Relaxed structures from a DFT study of the etch step (*Si)SiCl3 + HCl(g) → *SiH + SiCl4(g) (HCl breaking the last Si-Si back bond; once the site has reacted with 2 HCl) on Si(100)-(2×1), with one H on each dimer atom

They can include metastable forms and reference structures, such as a clean host or a free molecule. Learned potentials proposed many of the starting structures, and made any amorphous part.

A slab (Cl3H25Si56), relaxed in r2SCAN+rVV10 with the first 32 atoms held:
84
Lattice="10.8715 0 0 0 10.8715 0 0 0 27.5" pbc="T T F"
H 0.806 0.806 6.005
H 6.239 0.804 6
H 1.912 1.912 6.005
H 7.35 1.914 6
H 3.524 3.524 6.005
H 8.957 3.522 6
H 4.63 4.63 6.005
H 10.068 4.632 6
H 0.804 6.239 6
H 6.242 6.242 6.005
H 7.348 7.348 6.005
H 1.914 7.35 6
H 3.522 8.957 6
H 8.959 8.959 6.005
H 4.632 10.068 6
H 10.066 10.066 6.005
Si 0 0 6.928
Si 5.436 0 6.928
Si 2.718 2.718 6.928
Si 8.154 2.718 6.928
Si 0 5.436 6.928
Si 5.436 5.436 6.928
Si 2.718 8.154 6.928
Si 8.154 8.154 6.928
Si 4.077 1.359 8.287
Si 9.513 1.359 8.287
Si 1.359 4.077 8.287
Si 6.795 4.077 8.287
Si 4.077 6.795 8.287
Si 9.513 6.795 8.287
Si 1.359 9.513 8.287
Si 6.795 9.513 8.287
Si 8.13 0.021 9.638
Si 5.444 2.692 9.644
Si 8.188 5.41 9.627
Si 2.686 5.456 9.646
Si 0.022 8.114 9.638
Si 5.414 8.171 9.636
Si 2.725 0.016 9.663
Si 0.006 2.735 9.652
Si 4.064 4.08 10.929
Si 6.821 6.793 10.894
Si 9.519 9.508 10.897
Si 1.397 1.427 11.015
Si 4.06 9.511 11.048
Si 6.783 1.354 11.07
Si 9.533 4.075 11.052
Si 1.337 6.771 11.093
Si 5.476 5.41 12.185
Si 8.151 8.16 12.223
Si 0.014 10.852 12.213
Si 8.181 2.716 12.42
Si 2.762 2.824 12.412
Si 2.699 8.154 12.441
Si 5.406 10.855 12.45
Si 10.823 5.432 12.52
Si 4.186 6.733 13.59
Si 9.531 1.214 13.655
Si 6.771 4.133 13.667
Si 9.395 6.882 13.749
Si 6.822 9.414 13.695
Si 1.27 9.559 13.718
Si 4.034 1.397 13.775
Si 1.283 3.999 13.899
H 3.441 5.654 14.294
Si 2.205 0.455 14.948
Si 0.409 2.054 14.936
Si 7.587 5.949 14.931
Si 5.888 7.634 14.912
Si 10.324 8.681 14.945
Si 8.597 10.345 14.909
Si 5.497 2.732 15.039
H 6.437 1.856 15.798
H 4.78 3.582 16.02
Si 1.576 4.984 16.057
H 2.542 0.072 16.35
H 10.85 2.303 16.336
H 7.851 5.58 16.348
H 5.485 8.025 16.292
H 8.243 10.761 16.297
H 10.661 8.359 16.358
Cl 2.377 6.842 16.456
Cl 10.514 5.173 16.735
Cl 2.492 3.695 17.367

A slab (Cl4H26Si56), relaxed in r2SCAN+rVV10 with the first 32 atoms held:
86
Lattice="10.8715 0 0 0 10.8715 0 0 0 27.5" pbc="T T F"
H 0.806 0.806 6.005
H 6.239 0.804 6
H 1.912 1.912 6.005
H 7.35 1.914 6
H 3.524 3.524 6.005
H 8.957 3.522 6
H 4.63 4.63 6.005
H 10.068 4.632 6
H 0.804 6.239 6
H 6.242 6.242 6.005
H 7.348 7.348 6.005
H 1.914 7.35 6
H 3.522 8.957 6
H 8.959 8.959 6.005
H 4.632 10.068 6
H 10.066 10.066 6.005
Si 0 0 6.928
Si 5.436 0 6.928
Si 2.718 2.718 6.928
Si 8.154 2.718 6.928
Si 0 5.436 6.928
Si 5.436 5.436 6.928
Si 2.718 8.154 6.928
Si 8.154 8.154 6.928
Si 4.077 1.359 8.287
Si 9.513 1.359 8.287
Si 1.359 4.077 8.287
Si 6.795 4.077 8.287
Si 4.077 6.795 8.287
Si 9.513 6.795 8.287
Si 1.359 9.513 8.287
Si 6.795 9.513 8.287
Si 8.129 0.023 9.638
Si 5.445 2.692 9.646
Si 8.189 5.409 9.626
Si 2.686 5.457 9.647
Si 0.022 8.119 9.639
Si 5.415 8.167 9.637
Si 2.726 0.015 9.664
Si 0.006 2.734 9.651
Si 4.066 4.082 10.929
Si 6.82 6.788 10.899
Si 9.52 9.511 10.9
Si 1.396 1.429 11.016
Si 4.059 9.506 11.047
Si 6.784 1.354 11.071
Si 9.53 4.074 11.051
Si 1.337 6.773 11.092
Si 5.478 5.404 12.194
Si 8.149 8.162 12.221
Si 0.011 10.857 12.218
Si 8.181 2.72 12.425
Si 2.763 2.827 12.41
Si 2.7 8.153 12.445
Si 5.402 10.854 12.445
Si 10.817 5.437 12.512
Si 4.192 6.73 13.595
Si 9.528 1.22 13.667
Si 6.768 4.127 13.686
Si 9.392 6.884 13.744
Si 6.822 9.419 13.691
Si 1.268 9.56 13.719
Si 4.032 1.399 13.77
Si 1.278 4.006 13.884
H 3.46 5.643 14.301
Si 2.209 0.456 14.945
Si 0.419 2.061 14.934
Si 7.591 5.949 14.936
Si 5.895 7.637 14.912
Si 10.321 8.681 14.942
Si 8.597 10.343 14.914
Si 5.571 2.635 15.04
H 6.559 1.655 15.569
Si 1.61 5.019 16.022
H 4.971 3.352 16.188
H 2.547 0.082 16.349
H 0.015 2.32 16.341
H 5.49 8.031 16.292
H 8.242 10.744 16.304
H 7.87 5.589 16.352
Cl 2.381 6.889 16.421
H 10.654 8.357 16.355
Cl 10.553 5.215 16.761
Cl 2.561 3.738 17.308
H 9.227 3.379 17.634
Cl 8.187 2.712 17.992

A slab (Cl4H26Si56), relaxed in r2SCAN+rVV10 with the first 32 atoms held:
86
Lattice="10.8715 0 0 0 10.8715 0 0 0 27.5" pbc="T T F"
H 0.806 0.806 6.005
H 6.239 0.804 6
H 1.912 1.912 6.005
H 7.35 1.914 6
H 3.524 3.524 6.005
H 8.957 3.522 6
H 4.63 4.63 6.005
H 10.068 4.632 6
H 0.804 6.239 6
H 6.242 6.242 6.005
H 7.348 7.348 6.005
H 1.914 7.35 6
H 3.522 8.957 6
H 8.959 8.959 6.005
H 4.632 10.068 6
H 10.066 10.066 6.005
Si 0 0 6.928
Si 5.436 0 6.928
Si 2.718 2.718 6.928
Si 8.154 2.718 6.928
Si 0 5.436 6.928
Si 5.436 5.436 6.928
Si 2.718 8.154 6.928
Si 8.154 8.154 6.928
Si 4.077 1.359 8.287
Si 9.513 1.359 8.287
Si 1.359 4.077 8.287
Si 6.795 4.077 8.287
Si 4.077 6.795 8.287
Si 9.513 6.795 8.287
Si 1.359 9.513 8.287
Si 6.795 9.513 8.287
Si 8.127 0.022 9.638
Si 5.443 2.692 9.645
Si 8.189 5.41 9.627
Si 2.686 5.455 9.647
Si 0.022 8.117 9.639
Si 5.415 8.17 9.635
Si 2.727 0.016 9.664
Si 0.008 2.733 9.653
Si 4.064 4.079 10.93
Si 6.821 6.794 10.895
Si 9.518 9.509 10.897
Si 1.4 1.429 11.019
Si 4.059 9.508 11.048
Si 6.781 1.353 11.071
Si 9.533 4.074 11.051
Si 1.337 6.771 11.093
Si 5.471 5.416 12.184
Si 8.151 8.161 12.224
Si 0.009 10.855 12.211
Si 8.178 2.721 12.419
Si 2.77 2.821 12.42
Si 2.699 8.153 12.442
Si 10.822 5.433 12.517
Si 5.404 10.852 12.451
Si 4.188 6.734 13.596
Si 9.525 1.216 13.656
Si 6.766 4.143 13.664
Si 9.395 6.883 13.747
Si 6.822 9.416 13.697
Si 1.265 9.557 13.711
Si 4.04 1.393 13.788
Si 1.281 3.999 13.892
H 3.451 5.648 14.299
Si 2.195 0.453 14.94
Si 0.407 2.056 14.931
Si 7.59 5.95 14.933
Si 5.891 7.636 14.917
Si 10.324 8.68 14.944
Si 8.599 10.344 14.913
Si 5.577 2.666 15.032
H 6.599 1.743 15.599
Si 1.586 4.993 16.043
H 4.956 3.403 16.159
H 2.501 0.063 16.347
H 10.86 2.305 16.335
H 7.863 5.572 16.345
H 5.487 8.026 16.298
H 8.246 10.754 16.303
H 10.665 8.355 16.355
Cl 2.383 6.848 16.456
Cl 10.538 5.156 16.763
Cl 2.545 3.699 17.336
H 4.135 1.324 17.784
Cl 5.012 0.432 18.065

A slab (Cl4H26Si56), relaxed in r2SCAN+rVV10 with the first 32 atoms held:
86
Lattice="10.8715 0 0 0 10.8715 0 0 0 27.5" pbc="T T F"
H 0.806 0.806 6.005
H 6.239 0.804 6
H 1.912 1.912 6.005
H 7.35 1.914 6
H 3.524 3.524 6.005
H 8.957 3.522 6
H 4.63 4.63 6.005
H 10.068 4.632 6
H 0.804 6.239 6
H 6.242 6.242 6.005
H 7.348 7.348 6.005
H 1.914 7.35 6
H 3.522 8.957 6
H 8.959 8.959 6.005
H 4.632 10.068 6
H 10.066 10.066 6.005
Si 0 0 6.928
Si 5.436 0 6.928
Si 2.718 2.718 6.928
Si 8.154 2.718 6.928
Si 0 5.436 6.928
Si 5.436 5.436 6.928
Si 2.718 8.154 6.928
Si 8.154 8.154 6.928
Si 4.077 1.359 8.287
Si 9.513 1.359 8.287
Si 1.359 4.077 8.287
Si 6.795 4.077 8.287
Si 4.077 6.795 8.287
Si 9.513 6.795 8.287
Si 1.359 9.513 8.287
Si 6.795 9.513 8.287
Si 8.128 0.022 9.637
Si 5.443 2.693 9.646
Si 8.19 5.409 9.628
Si 2.686 5.456 9.647
Si 0.023 8.115 9.638
Si 5.414 8.171 9.637
Si 2.726 0.017 9.663
Si 0.005 2.735 9.653
Si 4.063 4.079 10.932
Si 6.819 6.792 10.895
Si 9.521 9.509 10.894
Si 1.396 1.429 11.015
Si 4.059 9.512 11.049
Si 6.782 1.354 11.07
Si 9.533 4.075 11.055
Si 1.338 6.77 11.094
Si 5.473 5.412 12.188
Si 8.152 8.162 12.218
Si 0.013 10.851 12.211
Si 8.181 2.715 12.421
Si 2.761 2.822 12.415
Si 2.7 8.156 12.441
Si 10.829 5.429 12.523
Si 5.407 10.856 12.451
Si 4.181 6.732 13.594
Si 9.53 1.212 13.654
Si 6.767 4.129 13.668
Si 9.403 6.888 13.74
Si 6.823 9.414 13.691
Si 1.27 9.56 13.718
Si 4.035 1.397 13.777
Si 1.285 3.996 13.907
H 3.428 5.658 14.294
Si 2.205 0.455 14.949
Si 0.406 2.05 14.937
Si 7.589 5.957 14.907
Si 5.884 7.638 14.912
Si 10.326 8.682 14.946
Si 8.596 10.344 14.909
Si 5.46 2.765 15.046
H 6.374 1.924 15.874
H 4.695 3.653 15.95
Si 1.578 4.968 16.074
H 10.839 2.296 16.336
H 7.889 5.588 16.322
H 5.494 8.033 16.296
H 8.237 10.762 16.295
H 2.54 0.07 16.351
H 10.664 8.352 16.356
Cl 2.395 6.812 16.486
Cl 10.508 5.171 16.732
Cl 2.454 3.654 17.384
H 6.636 5.596 17.786
Cl 5.517 5.455 18.4
